Relaxed surfaces of TeS4Sn5 (Cc)

Miller indices refer to the conventional cell with roughly a = 10.0 Å, b = 11.9 Å, c = 9.3 Å, beta = 95.7°. A slab's termination, or an adsorbate's site, needn't be the most stable one. Unless it was free, the lattice is the bulk crystal's, which may come from another functional.

A (010) slab (16 S, 20 Sn and 4 Te atoms), relaxed in r2SCAN:
40
Lattice="9.3428 0 0 1.0055 10.0032 0 0 0 23.4285" pbc="T T F"
Sn 5.535 1.435 7.214
Sn 7.441 5.305 7.228
Sn 1.996 3.073 7.268
Te 1.017 5.882 7.323
Sn 4.159 7.343 7.31
Sn 9.908 9.321 7.322
S 8.097 1.89 7.635
S 4.524 3.835 7.679
S 6.766 7.816 7.717
S 3.154 9.776 7.655
S 1.605 2.797 9.799
S 7.371 4.843 9.775
S 3.912 6.861 9.833
S 9.681 8.813 9.863
Te 5.172 0.879 10.03
Sn 2.283 0.257 10.2
Sn 8.334 2.396 10.164
Sn 4.798 4.355 10.218
Sn 1.336 6.378 10.203
Sn 7.145 8.099 10.246
Sn 6.954 0.257 13.229
Sn 9.469 4.355 13.21
Sn 6.007 6.378 13.226
Sn 2.474 8.099 13.183
Sn 3.662 2.396 13.264
Te 0.501 0.879 13.398
S 6.276 2.797 13.63
S 8.583 6.861 13.596
S 5.01 8.813 13.565
S 2.699 4.843 13.653
S 9.195 3.835 15.749
S 2.095 7.816 15.711
S 3.426 1.89 15.794
S 7.826 9.776 15.773
Te 5.688 5.882 16.106
Sn 8.83 7.343 16.118
Sn 5.236 9.321 16.107
Sn 0.863 1.435 16.215
Sn 6.668 3.073 16.161
Sn 2.769 5.305 16.2
